Relaxed structures from a DFT study of Si(nPr)Cl3 adsorbed on hydroxylated monoclinic ZrO2(-111), with 4.5 bridging OH per nm²

They can include metastable forms and reference structures, such as a clean host or a free molecule. Learned potentials proposed many of the starting structures, and made any amorphous part.

A slab (C3Cl3H19O78SiZr36), relaxed in r2SCAN+rVV10 with the first 45 atoms held:
140
Lattice="11.9703 0 0 -4.9808 11.1149 0 0 0 31" pbc="T T F"
H 0.136 2.003 5.001
H 6.455 5.707 5.001
H 0.808 9.414 5
H 7.439 2.711 5.131
H 1.79 6.416 5.131
H -3.862 10.115 5.135
O -0.314 2.757 5.399
O 6.005 6.461 5.4
O 0.357 10.167 5.4
O 7.946 3.331 5.665
O 2.297 7.037 5.664
O -3.355 10.739 5.665
O 10.665 0.424 6.316
O 5.014 4.129 6.315
O -0.636 7.834 6.316
O 4.149 0.677 6.63
O 8.146 0.699 6.563
Zr 9.684 2.355 6.648
O -1.501 4.382 6.631
O 2.496 4.404 6.561
Zr 4.033 6.059 6.648
O -3.155 8.109 6.562
O 4.819 8.087 6.63
Zr -1.617 9.764 6.647
Zr 3.741 2.632 7.046
Zr -1.91 6.337 7.046
Zr 4.411 10.042 7.046
Zr 6.226 0.108 7.101
Zr 0.575 3.813 7.1
Zr 6.894 7.518 7.101
O 1.75 2.014 7.175
O 8.07 5.719 7.178
O 2.42 9.424 7.178
Zr 0.501 0.4 7.405
Zr 6.821 4.106 7.405
Zr 1.17 7.811 7.405
O 5.89 2.14 7.743
O 0.24 5.845 7.743
O 6.559 9.55 7.743
O -0.659 2.231 8.026
O 5.661 5.936 8.027
O 0.011 9.641 8.027
O 8.57 3.07 8.241
O 2.919 6.775 8.241
O -2.731 10.48 8.24
O 3.803 3.024 8.999
O -1.842 6.74 8.968
O 4.464 10.42 8.986
O 6.683 0.184 9.326
O 1.046 3.9 9.316
O 7.338 7.611 9.303
O 0.249 0.327 9.544
O 6.553 4.018 9.543
O 0.922 7.723 9.551
Zr -0.087 5.731 9.836
Zr 6.227 9.448 9.84
Zr 5.548 2.038 9.874
O 4.245 0.467 10.005
O -1.407 4.169 9.979
O 4.91 7.876 10.046
Zr -0.279 2.349 10.161
Zr 8.62 3.556 10.244
Zr 6.045 6.041 10.156
Zr 0.396 9.742 10.183
Zr 2.971 7.253 10.288
Zr -2.678 10.979 10.257
O 9.743 1.725 10.412
O 4.099 5.44 10.445
O -1.55 9.144 10.427
Zr -2.879 7.58 10.548
Zr 8.418 0.16 10.581
Zr 2.799 3.859 10.605
O 8.104 5.59 10.834
O 1.79 1.895 10.903
O 2.469 9.259 10.92
O 7.303 1.994 11.099
O 1.652 5.685 11.112
O -3.999 9.414 11.086
O -1.159 6.559 11.397
O 5.206 10.306 11.43
O 4.543 2.889 11.5
O -0.21 2.873 12.167
O 6.105 6.521 12.188
O 0.468 10.3 12.187
O 8.979 3.659 12.365
O -2.306 11.062 12.379
O 3.359 7.307 12.552
O -3.193 7.478 12.645
O 8.083 0.053 12.682
O 2.543 3.844 12.738
Zr 1.499 1.8 13.031
Zr 7.882 5.466 12.981
O 0.875 7.603 13.009
Zr 2.19 9.195 13.065
O 0.274 0.201 13.222
O 6.546 3.902 13.184
Zr 7.731 2.094 13.304
Zr 1.978 5.796 13.316
Zr -1.097 6.987 13.325
Zr -3.492 9.519 13.299
Zr 5.252 10.732 13.355
Zr 4.602 3.261 13.503
O 9.817 1.55 13.741
O 0.117 5.203 13.729
O 5.798 1.522 13.797
Zr -1.372 3.554 13.765
Zr 5.165 7.426 13.766
O -1.463 8.94 13.787
O 6.52 8.97 13.77
Zr -0.676 10.973 13.766
O 3.313 1.751 14.073
O -2.325 5.465 14.086
O 4.022 9.211 14.118
O 3.94 5.353 14.401
O 6.906 6.367 14.6
O 0.312 2.555 14.697
O 1.041 10.01 14.726
O 8.606 3.142 14.985
O -2.647 10.567 15.012
H 0.863 3.105 15.288
H 1.898 0.199 15.439
H 0.969 9.375 15.449
H 8.116 3.821 15.462
H 6.865 6.06 15.509
Cl 1.912 7.032 15.684
O 4.823 7.038 15.899
Si 3.938 5.503 16.14
Cl 5.569 3.963 16.208
Cl 2.351 3.912 16.346
H 4.515 7.735 16.487
C 3.942 5.738 18.032
H 4.959 6.077 18.273
H 3.007 7.683 18.273
H 3.842 4.74 18.464
H 1.917 6.332 18.451
C 2.929 6.671 18.688
C 3.112 6.736 20.2
H 4.11 7.096 20.46
H 2.992 5.747 20.646
H 2.383 7.404 20.662

A slab (C3Cl3H19O78SiZr36), relaxed in r2SCAN+rVV10 with the first 45 atoms held:
140
Lattice="11.9703 0 0 -4.9808 11.1149 0 0 0 31" pbc="T T F"
H 0.136 2.003 5.001
H 6.455 5.707 5.001
H 0.808 9.414 5
H 7.439 2.711 5.131
H 1.79 6.416 5.131
H -3.862 10.115 5.135
O -0.314 2.757 5.399
O 6.005 6.461 5.4
O 0.357 10.167 5.4
O 7.946 3.331 5.665
O 2.297 7.037 5.664
O -3.355 10.739 5.665
O 10.665 0.424 6.316
O 5.014 4.129 6.315
O -0.636 7.834 6.316
O 4.149 0.677 6.63
O 8.146 0.699 6.563
Zr 9.684 2.355 6.648
O -1.501 4.382 6.631
O 2.496 4.404 6.561
Zr 4.033 6.059 6.648
O -3.155 8.109 6.562
O 4.819 8.087 6.63
Zr -1.617 9.764 6.647
Zr 3.741 2.632 7.046
Zr -1.91 6.337 7.046
Zr 4.411 10.042 7.046
Zr 6.226 0.108 7.101
Zr 0.575 3.813 7.1
Zr 6.894 7.518 7.101
O 1.75 2.014 7.175
O 8.07 5.719 7.178
O 2.42 9.424 7.178
Zr 0.501 0.4 7.405
Zr 6.821 4.106 7.405
Zr 1.17 7.811 7.405
O 5.89 2.14 7.743
O 0.24 5.845 7.743
O 6.559 9.55 7.743
O -0.659 2.231 8.026
O 5.661 5.936 8.027
O 0.011 9.641 8.027
O 8.57 3.07 8.241
O 2.919 6.775 8.241
O -2.731 10.48 8.24
O 3.803 3.024 9
O -1.842 6.739 8.968
O 4.464 10.42 8.986
O 6.683 0.185 9.326
O 1.046 3.899 9.317
O 7.337 7.61 9.302
O 0.249 0.328 9.545
O 6.553 4.017 9.543
O 0.922 7.722 9.551
Zr -0.086 5.731 9.837
Zr 6.226 9.447 9.839
Zr 5.548 2.037 9.873
O 4.245 0.467 10.006
O -1.407 4.168 9.98
O 4.909 7.876 10.047
Zr -0.279 2.349 10.161
Zr 8.619 3.556 10.244
Zr 6.045 6.04 10.155
Zr 0.395 9.742 10.181
Zr 2.97 7.252 10.289
Zr -2.678 10.977 10.257
O 9.743 1.725 10.412
O 4.099 5.439 10.444
O -1.55 9.143 10.425
Zr -2.879 7.579 10.547
Zr 8.418 0.161 10.581
Zr 2.799 3.861 10.607
O 8.104 5.589 10.832
O 1.792 1.896 10.905
O 2.468 9.259 10.919
O 7.301 1.995 11.101
O 1.651 5.684 11.114
O -4.001 9.412 11.085
O -1.158 6.559 11.397
O 5.205 10.306 11.43
O 4.546 2.892 11.503
O -0.209 2.871 12.167
O 6.106 6.52 12.185
O 0.467 10.3 12.185
O 8.976 3.658 12.365
O -2.309 11.055 12.377
O 3.357 7.306 12.551
O -3.192 7.478 12.644
O 8.082 0.052 12.682
O 2.547 3.848 12.743
Zr 1.497 1.796 13.03
Zr 7.882 5.468 12.981
O 0.877 7.6 13.01
Zr 2.19 9.194 13.063
O 0.272 0.201 13.221
O 6.546 3.904 13.2
Zr 7.731 2.094 13.308
Zr 1.981 5.796 13.327
Zr -1.095 6.985 13.326
Zr -3.494 9.516 13.299
Zr 5.25 10.729 13.355
Zr 4.602 3.259 13.501
O 9.815 1.548 13.738
O 0.119 5.199 13.727
O 5.798 1.523 13.805
Zr -1.375 3.554 13.764
Zr 5.164 7.422 13.764
O -1.462 8.937 13.788
O 6.519 8.972 13.768
Zr -0.677 10.967 13.764
O 3.315 1.74 14.058
O -2.323 5.464 14.085
O 4.019 9.209 14.116
O 3.976 5.374 14.396
O 6.917 6.38 14.599
O 0.303 2.55 14.701
O 1.041 10.006 14.725
O 8.613 3.141 14.987
O -2.65 10.564 15.012
H 0.846 3.109 15.287
H 1.892 0.194 15.439
H 0.966 9.362 15.44
H 8.127 3.825 15.462
H 6.865 6.05 15.499
Cl 1.885 7.02 15.703
O 4.826 7.052 15.898
Si 3.964 5.507 16.141
Cl 2.439 3.865 16.247
Cl 5.619 4.024 16.264
H 4.526 7.751 16.486
C 3.887 5.87 18.014
H 4.923 6.152 18.248
H 3.284 6.776 18.152
H 3.952 3.868 18.804
H 2.372 4.611 18.883
C 3.438 4.811 19.011
C 3.711 5.239 20.449
H 4.778 5.402 20.616
H 3.194 6.173 20.685
H 3.373 4.483 21.16

A slab (C3Cl3H19O78SiZr36), relaxed in r2SCAN+rVV10 with the first 45 atoms held:
140
Lattice="11.9703 0 0 -4.9808 11.1149 0 0 0 31" pbc="T T F"
H 0.136 2.003 5.001
H 6.455 5.707 5.001
H 0.808 9.414 5
H 7.439 2.711 5.131
H 1.79 6.416 5.131
H -3.862 10.115 5.135
O -0.314 2.757 5.399
O 6.005 6.461 5.4
O 0.357 10.167 5.4
O 7.946 3.331 5.665
O 2.297 7.037 5.664
O -3.355 10.739 5.665
O 10.665 0.424 6.316
O 5.014 4.129 6.315
O -0.636 7.834 6.316
O 4.149 0.677 6.63
O 8.146 0.699 6.563
Zr 9.684 2.355 6.648
O -1.501 4.382 6.631
O 2.496 4.404 6.561
Zr 4.033 6.059 6.648
O -3.155 8.109 6.562
O 4.819 8.087 6.63
Zr -1.617 9.764 6.647
Zr 3.741 2.632 7.046
Zr -1.91 6.337 7.046
Zr 4.411 10.042 7.046
Zr 6.226 0.108 7.101
Zr 0.575 3.813 7.1
Zr 6.894 7.518 7.101
O 1.75 2.014 7.175
O 8.07 5.719 7.178
O 2.42 9.424 7.178
Zr 0.501 0.4 7.405
Zr 6.821 4.106 7.405
Zr 1.17 7.811 7.405
O 5.89 2.14 7.743
O 0.24 5.845 7.743
O 6.559 9.55 7.743
O -0.659 2.231 8.026
O 5.661 5.936 8.027
O 0.011 9.641 8.027
O 8.57 3.07 8.241
O 2.919 6.775 8.241
O -2.731 10.48 8.24
O 3.803 3.023 9
O -1.842 6.739 8.968
O 4.463 10.42 8.986
O 6.683 0.185 9.327
O 1.046 3.899 9.316
O 7.337 7.61 9.302
O 0.249 0.327 9.545
O 6.553 4.017 9.543
O 0.922 7.723 9.551
Zr -0.087 5.731 9.836
Zr 6.226 9.448 9.84
Zr 5.548 2.037 9.873
O 4.245 0.468 10.007
O -1.407 4.168 9.98
O 4.91 7.876 10.047
Zr -0.279 2.349 10.161
Zr 8.619 3.555 10.245
Zr 6.045 6.04 10.156
Zr 0.396 9.742 10.182
Zr 2.971 7.253 10.288
Zr -2.678 10.977 10.257
O 9.743 1.725 10.412
O 4.098 5.439 10.444
O -1.55 9.143 10.426
Zr -2.88 7.579 10.547
Zr 8.418 0.16 10.583
Zr 2.799 3.86 10.606
O 8.103 5.589 10.833
O 1.791 1.895 10.905
O 2.469 9.26 10.919
O 7.301 1.994 11.104
O 1.652 5.684 11.111
O -4.002 9.412 11.084
O -1.16 6.557 11.395
O 5.205 10.306 11.431
O 4.548 2.893 11.504
O -0.211 2.871 12.168
O 6.104 6.518 12.188
O 0.469 10.303 12.185
O 8.976 3.658 12.367
O -2.311 11.052 12.376
O 3.36 7.306 12.551
O -3.191 7.478 12.643
O 8.083 0.052 12.684
O 2.546 3.847 12.741
Zr 1.496 1.795 13.03
Zr 7.883 5.468 12.98
O 0.876 7.603 12.999
Zr 2.191 9.194 13.064
O 0.271 0.201 13.223
O 6.546 3.905 13.205
Zr 7.733 2.095 13.311
Zr 1.98 5.797 13.317
Zr -1.095 6.987 13.324
Zr -3.494 9.516 13.299
Zr 5.25 10.729 13.356
Zr 4.601 3.26 13.502
O 9.816 1.548 13.742
O 0.12 5.202 13.727
O 5.8 1.527 13.812
Zr -1.372 3.555 13.766
Zr 5.167 7.421 13.769
O -1.462 8.937 13.79
O 6.517 8.972 13.766
Zr -0.676 10.967 13.763
O 3.317 1.738 14.05
O -2.322 5.464 14.085
O 4.02 9.207 14.122
O 3.956 5.367 14.404
O 6.923 6.387 14.597
O 0.311 2.557 14.701
O 1.041 10.006 14.725
O 8.617 3.145 14.99
O -2.65 10.566 15.012
H 0.863 3.097 15.297
H 1.894 0.197 15.439
H 0.966 9.367 15.444
H 8.135 3.832 15.463
H 6.876 6.061 15.5
Cl 1.885 7.021 15.684
O 4.842 7.039 15.911
Si 3.953 5.51 16.146
Cl 2.474 3.794 16.288
Cl 5.634 4.075 16.273
H 4.506 7.744 16.473
C 3.631 5.86 18.001
H 2.547 5.848 18.13
H 3.956 6.882 18.238
H 4.001 3.874 18.754
C 4.258 4.904 19.015
H 5.348 4.968 18.966
C 3.787 5.204 20.434
H 2.703 5.101 20.515
H 4.044 6.225 20.727
H 4.245 4.526 21.156

A slab (C3Cl3H19O78SiZr36), relaxed in r2SCAN+rVV10 with the first 45 atoms held:
140
Lattice="11.9703 0 0 -4.9808 11.1149 0 0 0 31" pbc="T T F"
H 0.136 2.003 5.001
H 6.455 5.707 5.001
H 0.808 9.414 5
H 7.439 2.711 5.131
H 1.79 6.416 5.131
H -3.862 10.115 5.135
O -0.314 2.757 5.399
O 6.005 6.461 5.4
O 0.357 10.167 5.4
O 7.946 3.331 5.665
O 2.297 7.037 5.664
O -3.355 10.739 5.665
O 10.665 0.424 6.316
O 5.014 4.129 6.315
O -0.636 7.834 6.316
O 4.149 0.677 6.63
O 8.146 0.699 6.563
Zr 9.684 2.355 6.648
O -1.501 4.382 6.631
O 2.496 4.404 6.561
Zr 4.033 6.059 6.648
O -3.155 8.109 6.562
O 4.819 8.087 6.63
Zr -1.617 9.764 6.647
Zr 3.741 2.632 7.046
Zr -1.91 6.337 7.046
Zr 4.411 10.042 7.046
Zr 6.226 0.108 7.101
Zr 0.575 3.813 7.1
Zr 6.894 7.518 7.101
O 1.75 2.014 7.175
O 8.07 5.719 7.178
O 2.42 9.424 7.178
Zr 0.501 0.4 7.405
Zr 6.821 4.106 7.405
Zr 1.17 7.811 7.405
O 5.89 2.14 7.743
O 0.24 5.845 7.743
O 6.559 9.55 7.743
O -0.659 2.231 8.026
O 5.661 5.936 8.027
O 0.011 9.641 8.027
O 8.57 3.07 8.241
O 2.919 6.775 8.241
O -2.731 10.48 8.24
O 3.79 3.005 8.981
O -1.855 6.712 8.991
O 4.467 10.439 8.992
O 6.692 0.191 9.323
O 1.025 3.9 9.3
O 7.352 7.593 9.334
O 0.243 0.315 9.538
O 6.569 4.018 9.546
O 0.918 7.732 9.55
Zr 5.564 2.026 9.844
Zr -0.093 5.737 9.843
Zr 6.21 9.451 9.879
O 4.251 0.469 10.035
O -1.41 4.172 10.032
O 4.915 7.871 10.023
Zr -0.267 2.326 10.124
Zr 6.038 6.037 10.171
Zr 0.4 9.755 10.171
Zr 8.618 3.544 10.28
Zr 2.968 7.267 10.261
Zr -2.678 10.962 10.252
O 4.078 5.443 10.391
O -1.562 9.132 10.405
O 9.762 1.737 10.453
Zr 8.467 0.146 10.624
Zr 2.772 3.874 10.57
Zr -2.879 7.566 10.587
O 1.779 1.874 10.874
O 8.103 5.554 10.917
O 2.464 9.304 10.914
O 7.3 1.98 11.111
O 1.64 5.697 11.104
O -3.99 9.407 11.104
O 4.544 2.962 11.406
O -1.109 6.591 11.454
O 5.212 10.292 11.465
O -0.183 2.891 12.138
O 6.077 6.473 12.202
O 0.428 10.169 12.189
O 3.312 7.342 12.387
O -2.322 11.079 12.388
O 8.944 3.614 12.486
O 2.432 3.746 12.679
O -3.221 7.452 12.694
O 8.204 0.103 12.778
Zr 1.539 1.765 13.03
Zr 2.163 9.192 13.044
Zr 7.817 5.482 13.06
O 0.227 0.203 13.196
Zr 2.145 5.803 13.322
O 0.935 7.602 13.336
Zr -3.565 9.504 13.301
Zr 7.601 2.053 13.355
Zr 4.535 3.252 13.36
O 6.57 3.861 13.429
Zr -1.075 7.005 13.385
O 5.675 1.427 13.459
Zr 5.28 10.608 13.545
Zr -1.181 3.701 13.631
O 6.471 8.885 13.719
O 0.188 5.24 13.78
O 4.171 5.224 13.754
Zr 4.954 7.226 13.796
O -1.487 8.939 13.764
Zr -0.708 10.954 13.775
O 3.292 1.769 14.147
O -2.334 5.454 14.133
O 3.966 9.097 14.093
O 9.71 1.872 14.165
O 0.374 2.632 14.7
O 6.696 6.311 14.744
O 1.057 10.074 14.743
O 3.026 6.812 15.044
O -2.699 10.541 14.997
H 9.773 1.516 15.071
H 1.548 10.735 15.265
H 0.207 2.035 15.441
H 7.14 6.819 15.431
H 1.853 0.096 15.543
H 2.596 7.564 15.467
O 5.56 11.006 15.586
Cl 7.386 1.689 15.888
H 3.201 9.786 16.619
Si 5.897 10.594 17.078
Cl 6.784 8.711 17.156
Cl 0.373 0.808 17.739
C 3.353 9.623 17.691
H 3.711 8.593 17.797
H 1.275 9.098 18.047
H 9.019 0.5 18.197
C 4.433 10.592 18.198
H 1.646 10.808 18.289
C 2.028 9.793 18.423
H 4.723 10.358 19.226
H 2.146 9.617 19.494

A slab (C3Cl3H19O78SiZr36), relaxed in r2SCAN+rVV10 with the first 45 atoms held:
140
Lattice="11.9703 0 0 -4.9808 11.1149 0 0 0 31" pbc="T T F"
H 0.136 2.003 5.001
H 6.455 5.707 5.001
H 0.808 9.414 5
H 7.439 2.711 5.131
H 1.79 6.416 5.131
H -3.862 10.115 5.135
O -0.314 2.757 5.399
O 6.005 6.461 5.4
O 0.357 10.167 5.4
O 7.946 3.331 5.665
O 2.297 7.037 5.664
O -3.355 10.739 5.665
O 10.665 0.424 6.316
O 5.014 4.129 6.315
O -0.636 7.834 6.316
O 4.149 0.677 6.63
O 8.146 0.699 6.563
Zr 9.684 2.355 6.648
O -1.501 4.382 6.631
O 2.496 4.404 6.561
Zr 4.033 6.059 6.648
O -3.155 8.109 6.562
O 4.819 8.087 6.63
Zr -1.617 9.764 6.647
Zr 3.741 2.632 7.046
Zr -1.91 6.337 7.046
Zr 4.411 10.042 7.046
Zr 6.226 0.108 7.101
Zr 0.575 3.813 7.1
Zr 6.894 7.518 7.101
O 1.75 2.014 7.175
O 8.07 5.719 7.178
O 2.42 9.424 7.178
Zr 0.501 0.4 7.405
Zr 6.821 4.106 7.405
Zr 1.17 7.811 7.405
O 5.89 2.14 7.743
O 0.24 5.845 7.743
O 6.559 9.55 7.743
O -0.659 2.231 8.026
O 5.661 5.936 8.027
O 0.011 9.641 8.027
O 8.57 3.07 8.241
O 2.919 6.775 8.241
O -2.731 10.48 8.24
O 3.808 3.022 8.986
O -1.861 6.707 8.979
O 4.458 10.405 8.991
O 6.687 0.174 9.329
O 1.034 3.9 9.319
O 7.337 7.605 9.307
O 0.241 0.32 9.549
O 6.559 4.021 9.543
O 0.922 7.725 9.542
Zr -0.1 5.734 9.838
Zr 6.228 9.449 9.842
Zr 5.561 2.029 9.859
O 4.254 0.461 10.015
O -1.402 4.174 10.045
O 4.914 7.87 10.058
Zr -0.281 2.348 10.206
Zr 6.046 6.035 10.155
Zr 0.387 9.738 10.171
Zr -2.681 10.975 10.248
Zr 8.622 3.553 10.268
Zr 2.976 7.247 10.276
O 9.734 1.719 10.411
O 4.099 5.431 10.438
O -1.569 9.15 10.382
Zr 8.423 0.153 10.588
Zr 2.797 3.845 10.577
Zr -2.878 7.585 10.563
O 1.802 1.889 10.872
O 8.092 5.585 10.868
O 2.456 9.241 10.933
O 7.306 1.995 11.095
O 1.643 5.693 11.093
O -4.004 9.406 11.092
O -1.095 6.684 11.402
O 5.208 10.304 11.439
O 4.546 2.868 11.452
O -0.227 2.749 12.221
O 6.062 6.512 12.213
O 0.429 10.177 12.204
O 8.988 3.658 12.415
O -2.318 11.051 12.373
O 3.3 7.274 12.533
O 8.083 0.055 12.685
O 2.558 3.795 12.704
O -3.231 7.463 12.65
Zr 1.503 1.76 13.008
Zr 7.857 5.457 13.013
Zr 2.163 9.171 13.064
O 0.264 0.146 13.234
O 6.525 3.895 13.177
Zr 7.748 2.099 13.299
Zr 1.941 5.724 13.27
Zr -3.518 9.499 13.3
Zr 4.609 3.214 13.446
Zr -1.122 6.959 13.36
Zr 5.245 10.721 13.372
O 0.027 5.138 13.47
O 0.928 7.556 13.48
O 5.797 1.488 13.744
O 9.808 1.527 13.835
Zr 5.119 7.384 13.762
O -1.49 8.934 13.763
O 6.492 8.925 13.824
Zr -0.701 10.944 13.784
Zr -1.369 3.558 13.955
O 3.313 1.723 14.082
O -2.389 5.517 14.114
O 3.979 9.186 14.086
O 3.989 5.389 14.343
O 0.452 2.513 14.673
O 6.765 6.278 14.684
O 1.043 10.029 14.758
O 8.508 3.142 15
O -2.654 10.547 15.016
H 1.884 0.185 15.424
O 1.936 5.283 15.435
H 1.541 10.549 15.395
H 8.061 3.83 15.503
H 7.165 6.537 15.518
H 0.697 2.8 15.558
H 1.11 5.091 15.95
Si 3.546 5.256 16.016
Cl 5.028 3.562 16.122
Cl -0.822 4.398 16.437
Cl 4.371 7.261 16.4
H 1.597 3.451 17.507
C 3.095 4.986 17.83
H 3.161 2.837 18.022
H 2.41 5.804 18.087
C 2.442 3.645 18.176
H 3.993 5.131 18.439
C 1.926 3.613 19.61
H 1.159 4.374 19.762
H 1.486 2.643 19.851
H 2.734 3.803 20.32
